Relaxed structures: In0.5Ga0.5As0.9375Sb0.0625/In0.25Al0.75As0.625Sb0.375 on InP(001)

Each layer is strained to the substrate's lattice, and an alloy is one quasirandom cell.

A superlattice of the two layers (Al17As38Ga10In21Sb10), relaxed in r2SCAN:
96
Lattice="8.3226 0 0 0 8.3226 0 0 0 35.7338" pbc="T T T"
Ga 4.062 4.203 0.71
In 0.069 4.198 0.779
In 0.056 8.281 0.774
In 4.096 8.286 0.776
As 6.111 4.181 2.083
As 6.241 8.313 2.247
As 2.193 4.263 2.301
As 2.075 8.21 2.419
In 6.201 2.137 3.721
In 2.1 2.11 3.793
Ga 2.121 6.2 3.804
In 6.198 6.194 3.756
As 0.092 6.129 5.184
As 8.295 2.188 5.289
As 4.065 6.236 5.298
As 4.171 2.078 5.355
Ga 0.03 4.193 6.683
Ga 4.132 4.162 6.661
In 0.026 8.287 6.693
Ga 4.129 8.314 6.669
As 6.222 4.239 7.973
As 2.103 4.144 8.075
As 6.111 8.235 8.079
As 2.207 0.02 8.181
Ga 2.202 6.206 9.445
Ga 6.1 6.199 9.423
Ga 2.13 2.12 9.536
In 6.208 2.112 9.527
Sb 8.304 6.251 10.799
As 0.11 2.074 10.919
As 4.161 6.124 10.931
As 4.064 2.191 11.054
In 4.138 8.283 12.443
In 0.042 0.044 12.538
In 0.014 4.119 12.509
Ga 4.135 4.194 12.484
As 6.143 4.146 13.932
As 6.225 0.019 14.006
As 2.169 4.262 13.98
As 2.117 8.217 14.09
In 2.118 2.109 15.473
Ga 2.089 6.207 15.482
In 6.251 6.231 15.527
In 6.218 2.096 15.566
As 4.038 6.165 16.955
As 0.142 6.252 16.992
As 0.054 2.063 17.078
As 4.123 2.149 17.104
Al 0.079 4.179 18.345
Al 4.077 4.194 18.405
Al 0.154 8.302 18.433
In 4.023 8.273 18.522
Sb 6.259 4.215 19.822
Sb 6.355 8.284 19.953
Sb 2.048 4.179 20.07
As 1.956 8.309 20.128
Al 2.039 1.991 21.553
In 6.276 2.134 21.613
Al 2.032 6.337 21.605
In 6.283 6.2 21.72
As 4.037 2.148 22.976
As 0.123 2.059 23.093
As 4.024 6.187 23.052
As 0.138 6.273 23.184
Al 0.14 4.132 24.429
Al 4.013 4.136 24.417
Al 0.04 0.042 24.528
In 4.141 0.038 24.528
As 2.068 4.111 25.92
Sb 6.251 4.13 25.868
As 1.983 0.046 26.009
As 6.354 0.063 25.962
Al 2.042 6.223 27.205
Al 6.302 6.35 27.31
Al 2.059 2.093 27.382
Al 6.287 2.006 27.478
As 4.129 2.106 28.725
Sb 4.131 6.197 28.751
As 0.061 2.04 28.862
Sb 0.059 6.27 28.907
Al 4.114 4.03 30.223
Al 0.04 4.031 30.29
Al 0.163 0.118 30.433
In 4.011 0.088 30.394
Sb 6.217 4.09 31.752
Sb 6.313 0.062 31.882
Sb 2.097 4.122 31.914
As 2.004 0.048 32.079
Al 2.078 6.301 33.438
Al 2.08 2.034 33.532
In 6.226 6.197 33.51
In 6.217 2.124 33.672
As 0.114 6.235 34.892
As 4.031 6.171 34.949
As 0.136 2.083 35.005
As 4.001 2.157 35.066
